Relaxed crystal structures

NiTi2O6 (P42/mnm), relaxed in r2SCAN:
{"group": "P4_2/mnm", "cell": {"a": 4.492, "c": 8.768}, "sites": [["Ni", "2a", 0, 0, 0], ["Ti", "4e", 0, 0, 0.3335], ["O", "4f", 0.2959, 0.2959, 0], ["O", "8j", 0.3098, 0.3098, 0.3378]]}

CmTi2O6 (C2/m), relaxed in r2SCAN:
{"group": "C2/m", "cell": {"a": 9.934, "b": 3.708, "c": 7.039, "beta": 120.41}, "sites": [["Cm", "2a", 0, 0, 0], ["Ti", "4i", 0.8279, 0, 0.3947], ["O", "4i", 0.9751, 0, 0.3108], ["O", "4i", 0.6491, 0, 0.0993], ["O", "4i", 0.2754, 0, 0.3997]]}

Mg17Ti7O32 (C2), relaxed in r2SCAN:
{"group": "C2", "cell": {"a": 11.971, "b": 11.972, "c": 8.417, "beta": 89.48}, "sites": [["Mg", "2a", 0, 0.122, 0], ["Ti", "2a", 0, 0.6391, 0], ["Ti", "2b", 0, 0.8773, 0.5], ["Ti", "2b", 0, 0.3749, 0.5], ["Ti", "4c", 0.8701, 0.0065, 0.2463], ["Ti", "4c", 0.3704, 0.0068, 0.25], ["Mg", "4c", 0.2508, 0.1292, 0.001], ["Mg", "4c", 0.2493, 0.8809, 0.4981], ["Mg", "4c", 0.8794, 0.254, 0.2529], ["Mg", "4c", 0.3741, 0.2568, 0.2518], ["Mg", "4c", 0.1236, 0.1307, 0.3758], ["Mg", "4c", 0.6247, 0.1314, 0.3756], ["Mg", "4c", 0.8739, 0.8809, 0.8754], ["Mg", "4c", 0.3731, 0.8881, 0.8692], ["O", "4c", 0.9922, 0.1283, 0.2387], ["O", "4c", 0.4924, 0.1258, 0.2335], ["O", "4c", 0.0076, 0.8869, 0.734], ["O", "4c", 0.5072, 0.8874, 0.7326], ["O", "4c", 0.8807, 0.9976, 0.4849], ["O", "4c", 0.38, 0.9985, 0.4823], ["O", "4c", 0.1264, 0.0096, 0.9798], ["O", "4c", 0.6183, 0.0155, 0.983], ["O", "4c", 0.2642, 0.1235, 0.2493], ["O", "4c", 0.7642, 0.1264, 0.2471], ["O", "4c", 0.7329, 0.8848, 0.7522], ["O", "4c", 0.2361, 0.8885, 0.7419], ["O", "4c", 0.8815, 0.271, 0.4984], ["O", "4c", 0.3817, 0.2703, 0.4984], ["O", "4c", 0.1188, 0.7425, 0.9959], ["O", "4c", 0.1275, 0.2479, 1.0062]]}

Sr21Ti9O40 (P1), relaxed in r2SCAN:
{"group": "P1", "cell": {"a": 8.84, "b": 8.859, "c": 12.549, "alpha": 90.5, "beta": 90.49, "gamma": 90.89}, "sites": [["Sr", "1a", 0, 0, 0], ["Sr", "1a", 0.0038, 0.4325, 0.8959], ["Sr", "1a", 0.1044, 0.5202, 0.5978], ["Sr", "1a", 0.1113, 0.106, 0.6989], ["Sr", "1a", 0.204, 0.6213, 0.304], ["Sr", "1a", 0.2136, 0.2089, 0.4035], ["Sr", "1a", 0.2923, 0.7199, 0.0053], ["Sr", "1a", 0.3028, 0.3088, 0.1223], ["Sr", "1a", 0.3646, 0.0877, 0.9067], ["Sr", "1a", 0.4097, 0.8288, 0.6965], ["Sr", "1a", 0.4229, 0.4274, 0.7793], ["Sr", "1a", 0.5015, 0.9168, 0.4027], ["Sr", "1a", 0.5153, 0.5102, 0.4974], ["Sr", "1a", 0.6023, 0.0067, 0.1139], ["Sr", "1a", 0.6135, 0.6067, 0.2061], ["Sr", "1a", 0.714, 0.1188, 0.7888], ["Sr", "1a", 0.7229, 0.705, 0.8974], ["Sr", "1a", 0.8048, 0.2199, 0.4994], ["Sr", "1a", 0.8153, 0.8077, 0.5992], ["Sr", "1a", 0.9005, 0.3188, 0.2098], ["Sr", "1a", 0.9134, 0.906, 0.3043], ["Ti", "1a", 0.0641, 0.7638, 0.797], ["Ti", "1a", 0.1597, 0.865, 0.5012], ["Ti", "1a", 0.2546, 0.9616, 0.2066], ["Ti", "1a", 0.4606, 0.1688, 0.5955], ["Ti", "1a", 0.5587, 0.2617, 0.3024], ["Ti", "1a", 0.6628, 0.3614, 0.0034], ["Ti", "1a", 0.7631, 0.4635, 0.6979], ["Ti", "1a", 0.8595, 0.5643, 0.4022], ["Ti", "1a", 0.9583, 0.6612, 0.1045], ["O", "1a", 0.0047, 0.7127, 0.9528], ["O", "1a", 0.0096, 0.7112, 0.4501], ["O", "1a", 0.0134, 0.4033, 0.3995], ["O", "1a", 0.0969, 0.1224, 0.2071], ["O", "1a", 0.101, 0.8123, 0.1561], ["O", "1a", 0.1105, 0.8099, 0.6497], ["O", "1a", 0.1217, 0.5118, 0.1039], ["O", "1a", 0.1303, 0.2037, 0.8976], ["O", "1a", 0.2014, 0.9126, 0.356], ["O", "1a", 0.2062, 0.5915, 0.7973], ["O", "1a", 0.2119, 0.89, 0.8473], ["O", "1a", 0.3064, 0.3311, 0.586], ["O", "1a", 0.3075, 0.0164, 0.5477], ["O", "1a", 0.3089, 0.9996, 0.0698], ["O", "1a", 0.3186, 0.7094, 0.5016], ["O", "1a", 0.3989, 0.4198, 0.3005], ["O", "1a", 0.4066, 0.1115, 0.2575], ["O", "1a", 0.412, 0.1346, 0.7339], ["O", "1a", 0.4125, 0.8, 0.2146], ["O", "1a", 0.4586, 0.3261, 0.9597], ["O", "1a", 0.5154, 0.2128, 0.4453], ["O", "1a", 0.5192, 0.5587, 0.0071], ["O", "1a", 0.5555, 0.9105, 0.8933], ["O", "1a", 0.5988, 0.622, 0.6969], ["O", "1a", 0.6049, 0.3142, 0.1498], ["O", "1a", 0.6137, 0.3181, 0.6411], ["O", "1a", 0.6179, 0.0063, 0.5962], ["O", "1a", 0.7026, 0.7213, 0.3992], ["O", "1a", 0.7077, 0.4133, 0.3502], ["O", "1a", 0.7113, 0.4108, 0.8475], ["O", "1a", 0.7184, 0.1058, 0.2948], ["O", "1a", 0.7685, 0.1817, 0.9925], ["O", "1a", 0.7955, 0.8113, 0.104], ["O", "1a", 0.8106, 0.517, 0.5484], ["O", "1a", 0.8175, 0.4986, 0.0513], ["O", "1a", 0.905, 0.6117, 0.7473], ["O", "1a", 0.9047, 0.919, 0.7962], ["O", "1a", 0.9074, 0.609, 0.251], ["O", "1a", 0.9159, 0.3054, 0.6928], ["O", "1a", 0.9974, 0.0179, 0.5049]]}

Li11Ti5O16 (P-1), relaxed in r2SCAN:
{"group": "P-1", "cell": {"a": 5.034, "b": 5.047, "c": 11.718, "alpha": 107.18, "beta": 89.83, "gamma": 99.5}, "sites": [["Ti", "1a", 0, 0, 0], ["Ti", "2i", 0.0008, -0.0057, 0.2486], ["Ti", "2i", 0.4993, 0.0011, 0.376], ["Li", "2i", 0.7351, 0.4859, 0.0646], ["Li", "2i", 0.5013, -0.0057, 0.1257], ["Li", "2i", 0.2672, 0.4911, 0.1896], ["Li", "2i", 0.754, 0.4987, 0.3126], ["Li", "2i", 0.2394, 0.4981, 0.4403], ["Li", "1b", 0, 0, 0.5], ["O", "2i", 0.3672, 0.2233, 0.0283], ["O", "2i", 0.1044, 0.7676, 0.0943], ["O", "2i", 0.8961, 0.228, 0.154], ["O", "2i", 0.6415, 0.7656, 0.2311], ["O", "2i", 0.3597, 0.2248, 0.2878], ["O", "2i", 0.1407, 0.77, 0.3374], ["O", "2i", 0.8608, 0.2307, 0.3949], ["O", "2i", 0.607, 0.7721, 0.4717]]}

Li11Ti5O16 (P-1), relaxed in r2SCAN:
{"group": "P-1", "cell": {"a": 5.041, "b": 10.172, "c": 11.689, "alpha": 107.09, "beta": 89.96, "gamma": 99.96}, "sites": [["Ti", "2i", 0.9693, 0.2363, 0.9974], ["Ti", "2i", 0.0015, 0.2526, 0.2504], ["Ti", "2i", 0.0047, 0.2484, 0.7513], ["Ti", "2i", 0.4981, 0.2495, 0.3769], ["Ti", "2i", 0.507, 0.2511, 0.6265], ["Li", "2i", 0.5014, 0.2358, 0.127], ["Li", "2i", 0.4934, 0.2486, 0.8787], ["Li", "2i", 0.0027, 0.2504, 0.501], ["Li", "2i", 0.7489, 0.4887, 0.0696], ["Li", "2i", 0.2557, 0.4991, 0.1846], ["Li", "2i", 0.7445, 0.4991, 0.3124], ["Li", "2i", 0.2391, 0.4995, 0.4407], ["Li", "2i", 0.731, 0.9926, 0.0622], ["Li", "2i", 0.2646, 0.9999, 0.1886], ["Li", "2i", 0.7532, 1.0009, 0.3119], ["Li", "2i", 0.2407, 0.9994, 0.4413], ["O", "2i", 0.361, 0.372, 0.0298], ["O", "2i", 0.6366, 0.1295, 0.9695], ["O", "2i", 0.1143, 0.1393, 0.096], ["O", "2i", 0.9052, 0.3647, 0.9077], ["O", "2i", 0.8818, 0.3606, 0.1533], ["O", "2i", 0.1073, 0.1345, 0.8462], ["O", "2i", 0.6414, 0.1342, 0.2323], ["O", "2i", 0.3631, 0.3657, 0.77], ["O", "2i", 0.3603, 0.3638, 0.2882], ["O", "2i", 0.6426, 0.137, 0.7128], ["O", "2i", 0.1403, 0.1373, 0.3382], ["O", "2i", 0.8639, 0.364, 0.6644], ["O", "2i", 0.8628, 0.3668, 0.3957], ["O", "2i", 0.1407, 0.1342, 0.6058], ["O", "2i", 0.6072, 0.1371, 0.4723], ["O", "2i", 0.3971, 0.3635, 0.5295]]}

Li11Ti5O16 (P-1), relaxed in r2SCAN:
{"group": "P-1", "cell": {"a": 10.063, "b": 5.074, "c": 11.772, "alpha": 107.23, "beta": 89.89, "gamma": 99.77}, "sites": [["Ti", "2i", 0.7376, 0.9583, 0.9955], ["Ti", "2i", 0.7481, 0.9858, 0.2469], ["Ti", "2i", 0.2502, 0.9997, 0.2473], ["Ti", "2i", -0.0005, 0.006, 0.3779], ["Ti", "2i", 0.499, 0.0049, 0.3766], ["Li", "2i", 0.1249, 0.478, 0.0783], ["Li", "2i", 0.6197, 0.4767, 0.0601], ["Li", "2i", -0.0027, 0.9878, 0.1426], ["Li", "2i", 0.5002, 0.9958, 0.1207], ["Li", "2i", 0.8752, 0.4976, 0.1996], ["Li", "2i", 0.387, 0.4971, 0.1929], ["Li", "2i", 0.1287, 0.5053, 0.3152], ["Li", "2i", 0.6241, 0.502, 0.3166], ["Li", "2i", 0.8681, 0.4963, 0.4394], ["Li", "2i", 0.3692, 0.5002, 0.4403], ["Li", "2i", 0.2506, 0.0022, 0.5001], ["O", "2i", 0.9637, 0.126, 0.0171], ["O", "2i", 0.5709, 0.7539, 0.9682], ["O", "2i", 0.8003, 0.7512, 0.0981], ["O", "2i", 0.294, 0.7792, 0.0919], ["O", "2i", 0.2007, 0.2431, 0.1605], ["O", "2i", 0.7037, 0.2155, 0.1488], ["O", "2i", 0.0687, 0.7637, 0.2314], ["O", "2i", 0.569, 0.7658, 0.2319], ["O", "2i", 0.9291, 0.224, 0.2893], ["O", "2i", 0.4309, 0.2267, 0.2876], ["O", "2i", 0.8189, 0.7701, 0.3393], ["O", "2i", 0.3198, 0.7755, 0.3372], ["O", "2i", 0.1797, 0.2317, 0.3956], ["O", "2i", 0.6799, 0.2308, 0.394], ["O", "2i", 0.0536, 0.7732, 0.4716], ["O", "2i", 0.5528, 0.7724, 0.4714]]}
